Relaxed structures: F-43m AlSb(110) on Pnma SrCaSi(100)

5 cells of AlSb(110) on 3 of SrCaSi(100), with [1-11] along [011]; the film is strained by +3.1% and −3.1% in the plane and +0.0% along its normal. The learned potential PET-MAD placed the film on the substrate, for up to three pairs of terminations. DFT then relaxed up to 6 Å on each side of the interface, with the rest of the substrate held and the rest of the film rigid, and the same atoms of each slab alone.

The interface (55 Al, 36 Ca, 55 Sb, 36 Si and 36 Sr atoms), relaxed in r2SCAN+rVV10:
218
Lattice="4.911 9.1053 0 -9.8219 9.1053 0 0 0 60.48" pbc="T T F"
Sr -3.683 7.402 6.85
Sr 1.228 7.402 6.85
Sr -3.683 16.507 6.85
Ca -3.689 3.647 7.482
Ca 1.222 3.647 7.482
Ca -3.689 12.752 7.482
Si -1.227 5.574 8.094
Si -6.138 14.679 8.094
Si -1.227 14.679 8.094
Si -8.596 10.054 8.671
Si -3.685 10.054 8.671
Si 1.226 10.054 8.671
Ca -6.138 8.548 9.246
Ca -1.227 8.548 9.246
Ca 3.684 8.548 9.246
Sr -1.226 2.92 10.203
Sr -6.137 12.025 10.203
Sr -1.226 12.025 10.203
Sr -3.682 6.197 10.577
Sr 1.229 6.197 10.577
Sr -3.682 15.303 10.577
Ca -8.595 9.768 11.657
Ca -3.684 9.768 11.657
Ca 1.227 9.768 11.657
Si -6.139 8.139 12.292
Si -1.228 8.139 12.292
Si 3.683 8.139 12.292
Si -3.683 3.587 12.565
Si 1.228 3.587 12.565
Si -3.683 12.692 12.565
Ca -1.228 5.227 13.253
Ca -6.139 14.332 13.253
Ca -1.228 14.332 13.253
Sr -1.228 1.633 14.272
Sr -6.139 10.739 14.272
Sr -1.228 10.739 14.272
Sr -3.683 7.472 14.618
Sr 1.228 7.472 14.618
Sr -3.683 16.578 14.618
Ca -3.683 3.878 15.637
Ca 1.228 3.878 15.637
Ca -3.683 12.984 15.637
Si -1.228 5.519 16.325
Si -6.139 14.624 16.325
Si -1.228 14.624 16.325
Si -8.594 10.071 16.598
Si -3.683 10.071 16.598
Si 1.228 10.071 16.598
Ca -6.139 8.431 17.286
Ca -1.228 8.431 17.286
Ca 3.683 8.431 17.286
Sr -1.228 2.92 18.305
Sr -6.139 12.025 18.305
Sr -1.228 12.025 18.305
Sr -3.683 6.186 18.651
Sr 1.228 6.186 18.651
Sr -3.683 15.291 18.651
Ca -8.594 9.78 19.67
Ca -3.683 9.78 19.67
Ca 1.228 9.78 19.67
Si -6.139 8.139 20.358
Si -1.228 8.139 20.358
Si 3.683 8.139 20.358
Si -3.683 3.587 20.631
Si 1.228 3.587 20.631
Si -3.683 12.692 20.631
Ca -1.228 5.227 21.319
Ca -6.139 14.332 21.319
Ca -1.228 14.332 21.319
Sr -1.228 1.633 22.338
Sr -6.139 10.739 22.338
Sr -1.228 10.739 22.338
Sr -3.683 7.472 22.684
Sr 1.228 7.472 22.684
Sr -3.683 16.578 22.684
Ca -3.683 3.878 23.703
Ca 1.228 3.878 23.703
Ca -3.683 12.984 23.703
Si -1.228 5.519 24.391
Si -6.139 14.624 24.391
Si -1.228 14.624 24.391
Si -8.594 10.071 24.664
Si -3.683 10.071 24.664
Si 1.228 10.071 24.664
Ca 3.707 8.451 25.194
Ca -6.17 8.427 25.327
Ca -1.251 8.382 25.351
Sr -6.201 12.03 26.27
Sr -0.947 2.673 26.509
Sr -1.323 12.056 26.468
Sr -3.792 6.094 26.674
Sr -3.77 15.51 26.811
Sr 1.491 6.199 26.963
Ca 1.117 9.733 27.625
Ca -3.812 9.721 27.705
Si -5.937 7.714 28.244
Si 3.785 8.565 28.152
Si -3.506 3.413 28.289
Si -1.388 8.257 28.346
Si -3.874 12.762 28.302
Ca -7.787 9.897 28.852
Si 1.051 3.607 28.987
Ca -1.3 5.432 29.119
Ca -2.067 14.614 29.906
Sb -4.529 16.656 30.021
Ca -6.071 13.596 30.233
Al -3.304 11.574 30.261
Sr -1.237 1.653 30.546
Al -4.042 3.857 30.507
Sr -3.787 7.752 30.87
Sr -0.119 9.29 31.025
Sb -5.629 10.523 31.31
Al 0.652 4.265 31.388
Sb 1.672 6.68 31.732
Sb -1.282 12.176 31.862
Sb -2.1 4.822 31.975
Al -7.663 8.665 32.178
Al -5.618 16.274 32.451
Sb -5.79 6.769 33.597
Sb 2.139 10.171 33.637
Sb 1.089 2.781 33.659
Sb -1.814 8.49 33.748
Al -6.027 11.589 33.723
Sb -4.753 13.985 33.719
Al -0.105 0.305 33.828
Al -3.043 6.182 34.035
Al 0.836 7.859 33.999
Al -2.101 13.548 33.961
Al 0.366 4.175 35.921
Sb -5.199 10.293 35.942
Al 1.401 11.47 35.884
Al -6.43 7.946 35.959
Al -2.545 9.762 35.96
Sb -1.252 12.07 36.01
Al -5.503 15.184 36.01
Sb -2.281 4.692 36.067
Sb 1.663 6.478 36.069
Sb -4.174 17.465 36.091
Al -0.112 0.624 38.167
Sb 1.159 2.932 38.167
Al -3.059 6.087 38.167
Sb -5.716 6.574 38.167
Al 0.87 7.908 38.167
Sb -1.787 8.395 38.167
Sb 2.142 10.216 38.167
Al -6.005 11.55 38.167
Al -2.076 13.371 38.167
Sb -4.734 13.858 38.167
Al 0.379 4.266 40.347
Sb -2.278 4.753 40.347
Sb 1.65 6.574 40.347
Al -6.496 7.908 40.347
Al -2.567 9.729 40.347
Sb -5.225 10.216 40.347
Al 1.361 11.55 40.347
Sb -1.296 12.037 40.347
Al -5.514 15.192 40.347
Sb -4.243 17.5 40.347
Al -0.112 0.624 42.526
Sb 1.159 2.932 42.527
Al -3.059 6.087 42.526
Sb -5.716 6.574 42.527
Al 0.87 7.908 42.526
Sb -1.787 8.395 42.527
Sb 2.142 10.216 42.527
Al -6.005 11.55 42.526
Al -2.076 13.371 42.526
Sb -4.734 13.858 42.527
Al 0.379 4.266 44.706
Sb -2.278 4.753 44.707
Sb 1.65 6.574 44.707
Al -6.496 7.908 44.706
Al -2.567 9.729 44.706
Sb -5.225 10.216 44.707
Al 1.361 11.55 44.706
Sb -1.296 12.037 44.707
Al -5.514 15.192 44.706
Sb -4.243 17.5 44.707
Al -0.112 0.624 46.886
Sb 1.159 2.932 46.886
Al -3.059 6.087 46.886
Sb -5.716 6.574 46.886
Al 0.87 7.908 46.886
Sb -1.787 8.395 46.886
Sb 2.142 10.216 46.886
Al -6.005 11.55 46.886
Al -2.076 13.371 46.886
Sb -4.734 13.858 46.886
Al 0.367 4.283 49.043
Al -6.509 7.925 49.043
Al -2.58 9.746 49.043
Al 1.349 11.567 49.043
Al -5.526 15.209 49.043
Sb -2.29 4.779 49.086
Sb 1.638 6.6 49.086
Sb -5.237 10.242 49.086
Sb -1.308 12.063 49.086
Sb -4.255 17.526 49.086
Sb 1.171 2.92 51.202
Sb -5.705 6.562 51.202
Sb -1.776 8.384 51.202
Sb 2.153 10.205 51.202
Sb -4.722 13.847 51.202
Al -0.099 0.603 51.336
Al -3.046 6.066 51.336
Al 0.883 7.887 51.336
Al -5.992 11.529 51.336
Al -2.063 13.35 51.336
Al 0.189 4.725 52.846
Al -6.687 8.367 52.846
Al -2.758 10.188 52.846
Al 1.171 12.009 52.846
Al -5.704 15.652 52.846
Sb -2.321 4.947 53.663
Sb 1.608 6.768 53.663
Sb -9.196 8.589 53.663
Sb -5.268 10.41 53.663
Sb -1.339 12.231 53.663

The strained slab of F-43m AlSb(110) alone (55 Al and 55 Sb atoms), relaxed in r2SCAN+rVV10:
110
Lattice="4.911 9.1053 0 -9.8219 9.1053 0 0 0 35.84" pbc="T T F"
Sb -2.225 4.842 6.787
Sb 1.704 6.663 6.784
Sb -9.101 8.485 6.786
Sb -5.172 10.307 6.785
Sb -1.243 12.126 6.786
Al 0.285 4.619 7.6
Al -6.591 8.263 7.6
Al -2.662 10.082 7.6
Al 1.267 11.904 7.6
Al -5.608 15.547 7.599
Al -0.002 0.497 9.113
Al -2.948 5.96 9.113
Al 0.98 7.78 9.113
Al -5.894 11.423 9.113
Al -1.965 13.243 9.113
Sb 1.27 2.814 9.244
Sb -5.606 6.456 9.245
Sb -1.677 8.277 9.245
Sb 2.25 10.097 9.245
Sb -4.623 13.741 9.244
Al 0.467 4.175 11.404
Sb -2.19 4.67 11.362
Sb 1.739 6.49 11.362
Al -6.409 7.818 11.405
Al -2.481 9.638 11.405
Sb -5.138 10.133 11.361
Al 1.448 11.46 11.405
Sb -1.208 11.953 11.362
Al -5.427 15.102 11.405
Sb -4.155 17.418 11.362
Al -0.014 0.518 13.56
Sb 1.258 2.826 13.56
Al -2.96 5.981 13.56
Sb -5.618 6.468 13.56
Al 0.968 7.802 13.56
Sb -1.689 8.289 13.56
Sb 2.24 10.11 13.56
Al -5.907 11.444 13.56
Al -1.978 13.265 13.56
Sb -4.636 13.752 13.56
Al 0.477 4.16 15.739
Sb -2.18 4.647 15.74
Sb 1.749 6.468 15.74
Al -6.398 7.802 15.739
Al -2.469 9.623 15.739
Sb -5.127 10.11 15.74
Al 1.46 11.444 15.739
Sb -1.198 11.931 15.74
Al -5.416 15.086 15.739
Sb -4.144 17.394 15.74
Al -0.014 0.518 17.919
Sb 1.258 2.826 17.919
Al -2.96 5.981 17.919
Sb -5.618 6.468 17.919
Al 0.968 7.802 17.919
Sb -1.689 8.289 17.919
Sb 2.24 10.11 17.919
Al -5.907 11.444 17.919
Al -1.978 13.265 17.919
Sb -4.636 13.752 17.919
Al 0.477 4.16 20.099
Sb -2.18 4.647 20.099
Sb 1.749 6.468 20.099
Al -6.398 7.802 20.099
Al -2.469 9.623 20.099
Sb -5.127 10.11 20.099
Al 1.46 11.444 20.099
Sb -1.198 11.931 20.099
Al -5.416 15.086 20.099
Sb -4.144 17.394 20.099
Al -0.014 0.518 22.278
Sb 1.258 2.826 22.279
Al -2.96 5.981 22.278
Sb -5.618 6.468 22.279
Al 0.968 7.802 22.278
Sb -1.689 8.289 22.279
Sb 2.24 10.11 22.279
Al -5.907 11.444 22.278
Al -1.978 13.265 22.278
Sb -4.636 13.752 22.279
Al 0.465 4.177 24.436
Al -6.41 7.819 24.436
Al -2.482 9.64 24.436
Al 1.447 11.461 24.436
Al -5.428 15.103 24.436
Sb -2.192 4.672 24.479
Sb 1.737 6.493 24.479
Sb -5.139 10.136 24.479
Sb -1.21 11.957 24.479
Sb -4.156 17.42 24.479
Sb 1.269 2.814 26.594
Sb -5.606 6.456 26.594
Sb -1.678 8.277 26.594
Sb 2.251 10.098 26.594
Sb -4.624 13.741 26.594
Al -0.001 0.497 26.729
Al -2.947 5.96 26.729
Al 0.981 7.781 26.729
Al -5.894 11.423 26.729
Al -1.965 13.244 26.729
Al 0.287 4.619 28.239
Al -6.588 8.261 28.239
Al -2.66 10.082 28.239
Al 1.269 11.903 28.239
Al -5.606 15.545 28.239
Sb -2.223 4.841 29.056
Sb 1.706 6.662 29.056
Sb -9.098 8.483 29.056
Sb -5.169 10.304 29.056
Sb -1.241 12.125 29.056
